Relaxed structures: Ti2Mn3Si

Films of Ti2Mn3Si with (10-10) faces were cut to different thicknesses. Each has the bulk's composition, and bare surfaces. Indices refer to the conventional cell of the ordered crystal (P63/mmc). The in-plane lattice was held at the bulk's, and all atoms relaxed.

The (10-10) surface of Ti2Mn3Si (P63/mmc), 4.1 Å film, spin-polarized, relaxed in PBEsol:
12
Lattice="4.7123 0 0 0 7.7146 0 0 0 15.8429" pbc="T T F"
Mn 2.356 1.929 6.296
Ti 0 0.439 6.608
Ti 0 3.419 6.608
Mn 1.023 5.786 7.437
Mn 3.689 5.786 7.437
Si 2.356 0 7.921
Si 2.356 3.857 7.921
Mn 1.023 1.929 8.406
Mn 3.689 1.929 8.406
Ti 0 4.296 9.234
Ti 0 7.276 9.234
Mn 2.356 5.786 9.546

The (10-10) surface of Ti2Mn3Si (P63/mmc), 4.1 Å film, spin-polarized, relaxed in r2SCAN (doubtful):
12
Lattice="4.7276 0 0 0 7.7778 0 0 0 15.8429" pbc="T T F"
Mn 2.364 1.944 6.253
Ti 0 0.478 6.677
Ti 0 3.41 6.677
Mn 1.148 5.833 7.221
Mn 3.58 5.833 7.221
Si 2.364 0 7.921
Si 2.364 3.889 7.921
Mn 1.148 1.944 8.622
Mn 3.58 1.944 8.622
Ti 0 4.367 9.166
Ti 0 7.299 9.166
Mn 2.364 5.833 9.589

The (10-10) surface of Ti2Mn3Si (P63/mmc), 8.2 Å film, spin-polarized, relaxed in PBEsol:
24
Lattice="4.7123 0 0 0 7.7146 0 0 0 19.9237" pbc="T T F"
Mn 2.356 1.929 6.362
Ti 0 0.48 6.668
Ti 0 3.377 6.668
Mn 1.013 5.786 7.312
Mn 3.699 5.786 7.312
Si 2.356 3.881 7.91
Si 2.356 7.691 7.91
Mn 1.17 1.929 8.589
Mn 3.542 1.929 8.589
Ti 0 4.349 9.309
Ti 0 7.223 9.309
Mn 2.356 5.786 9.392
Mn 0 1.929 10.532
Ti 2.356 0.491 10.615
Ti 2.356 3.366 10.615
Mn 1.186 5.786 11.334
Mn 3.526 5.786 11.334
Si 0 0.024 12.014
Si 0 3.834 12.014
Mn 1.343 1.929 12.611
Mn 3.369 1.929 12.611
Ti 2.356 4.338 13.255
Ti 2.356 7.234 13.255
Mn 0 5.786 13.562

The (10-10) surface of Ti2Mn3Si (P63/mmc), 8.2 Å film, spin-polarized, relaxed in r2SCAN (doubtful):
24
Lattice="4.7276 0 0 0 7.7778 0 0 0 19.9237" pbc="T T F"
Mn 2.364 1.944 6.227
Ti 0 0.513 6.624
Ti 0 3.375 6.624
Mn 1.153 5.833 7.092
Mn 3.575 5.833 7.092
Si 2.364 0.011 7.94
Si 2.364 3.878 7.94
Mn 1.162 1.944 8.561
Mn 3.565 1.944 8.561
Ti 0 4.391 9.271
Mn 2.364 5.833 9.322
Ti 0 7.275 9.271
Mn 0 1.944 10.602
Ti 2.364 0.503 10.653
Ti 2.364 3.386 10.653
Mn 1.202 5.833 11.363
Mn 3.526 5.833 11.363
Si 0 3.9 11.983
Si 0 7.767 11.983
Mn 1.211 1.944 12.832
Mn 3.517 1.944 12.832
Ti 2.364 4.402 13.299
Ti 2.364 7.264 13.299
Mn 0 5.833 13.697

The (10-10) surface of Ti2Mn3Si (P63/mmc), 12.2 Å film, spin-polarized, relaxed in PBEsol:
36
Lattice="4.7123 0 0 0 7.7146 0 0 0 24.0046" pbc="T T F"
Mn 2.356 1.929 6.362
Ti 0 0.483 6.663
Ti 0 3.374 6.663
Mn 1.01 5.786 7.318
Mn 3.702 5.786 7.318
Si 2.356 3.865 7.902
Si 2.356 7.707 7.902
Mn 1.164 1.929 8.6
Mn 3.549 1.929 8.6
Ti 0 4.341 9.313
Mn 2.356 5.786 9.34
Ti 0 7.231 9.313
Ti 2.356 0.505 10.645
Mn 0 1.929 10.554
Ti 2.356 3.353 10.645
Mn 1.233 5.786 11.31
Mn 3.479 5.786 11.31
Si 0 0 12.002
Si 0 3.857 12.002
Mn 1.233 1.929 12.695
Mn 3.479 1.929 12.695
Ti 2.356 4.362 13.359
Ti 2.356 7.21 13.359
Mn 0 5.786 13.451
Ti 0 0.483 14.691
Mn 2.356 1.929 14.664
Ti 0 3.374 14.691
Mn 1.164 5.786 15.405
Mn 3.549 5.786 15.405
Si 2.356 0.008 16.103
Si 2.356 3.85 16.103
Mn 1.01 1.929 16.686
Mn 3.702 1.929 16.686
Ti 0 4.34 17.342
Ti 0 7.231 17.342
Mn 2.356 5.786 17.642
